Relaxed point defects in ScTi2V3Ga3C3 (Cmc21)

Each is one defect in a periodic cell, named by the atoms that it adds and removes. Nearby atoms may have rearranged, and its site needn't be the most stable one. Unless it was free, the lattice is the bulk crystal's, which may come from another functional.

One C vacancy (C23Ga24Sc8Ti16V24, net moment 3.1 μB), relaxed in r2SCAN:
95
Lattice="9.052 5.2281 0 18.1041 0 0 0 0 -13.2265" pbc="T T T"
C 12.055 0.012 -13.224
C 15.101 0.015 -13.22
C 10.57 2.618 -13.223
C 16.581 2.625 -13.223
C 19.624 2.633 -13.224
C 9.046 5.195 -13.222
C 18.101 5.193 -13.222
Ti 6.02 1.729 -12.064
Ti 12.071 1.749 -12.051
Ti 15.079 1.748 -12.052
Ti 21.119 1.769 -12.056
Ti 16.582 4.352 -12.056
Ti 10.515 4.327 -12.038
Ti 19.609 4.347 -12.049
Ti 7.546 4.355 -12.049
Sc 13.55 4.371 -11.901
Sc 22.627 4.351 -11.85
Sc 9.048 1.737 -11.846
Sc 18.117 1.732 -11.845
Ga 4.524 1.025 -9.769
Ga 13.577 1.035 -9.762
Ga 15.179 3.429 -9.753
Ga 20.966 3.382 -9.75
Ga 9.056 3.662 -9.76
Ga 18.09 3.654 -9.762
Ga 1.687 0.764 -9.748
Ga 7.392 0.787 -9.745
Ga 10.709 0.792 -9.743
Ga 16.45 0.798 -9.744
Ga 6.176 3.394 -9.744
Ga 11.941 3.409 -9.747
V 9.053 1.782 -7.699
V 18.104 1.78 -7.699
V 13.578 4.397 -7.693
V 22.63 4.393 -7.702
V 3.051 1.726 -7.647
V 6.006 1.727 -7.643
V 12.099 1.729 -7.645
V 15.056 1.732 -7.648
V 7.574 4.342 -7.647
V 10.535 4.341 -7.644
V 16.619 4.343 -7.648
V 19.584 4.341 -7.65
C 9.052 0.03 -6.62
C 18.106 0.031 -6.615
C 7.532 2.605 -6.614
C 10.576 2.602 -6.612
C 13.578 2.646 -6.612
C 16.582 2.603 -6.618
C 19.627 2.603 -6.618
C 22.632 2.646 -6.614
C 12.056 5.217 -6.608
C 15.102 5.218 -6.609
C 21.108 5.216 -6.618
C 24.154 5.219 -6.619
Ti 7.551 0.878 -5.445
Ti 10.56 0.873 -5.445
Ti 16.597 0.878 -5.444
Ti 19.611 0.879 -5.442
Ti 12.073 3.488 -5.437
Ti 15.087 3.489 -5.443
Ti 21.122 3.49 -5.446
Ti 24.141 3.494 -5.446
Sc 4.529 0.876 -5.224
Sc 13.58 0.871 -5.236
Sc 9.056 3.49 -5.224
Sc 18.103 3.486 -5.235
Ga 13.571 4.162 -3.155
Ga 9.062 1.552 -3.145
Ga 18.11 1.559 -3.139
Ga 11.912 1.811 -3.136
Ga 15.233 1.83 -3.129
Ga 20.953 1.838 -3.136
Ga 6.233 1.864 -3.146
Ga 22.627 4.173 -3.145
Ga 19.755 4.435 -3.128
Ga 10.765 4.477 -3.127
Ga 16.434 4.452 -3.13
Ga 25.489 4.463 -3.129
V 4.614 0.895 -1.174
V 13.58 0.828 -1.082
V 12.09 3.43 -1.058
V 18.102 3.447 -1.078
V 9.062 3.456 -1.073
V 7.579 0.888 -1.03
V 10.533 0.876 -1.024
V 16.625 0.89 -1.024
V 19.575 0.893 -1.015
V 15.052 3.5 -1.034
V 21.146 3.49 -1.025
V 24.12 3.509 -1.027
C 6.048 0.01 -0.015
C 4.527 2.585 -0.008
C 7.529 2.627 0
C 13.58 2.581 -0.005
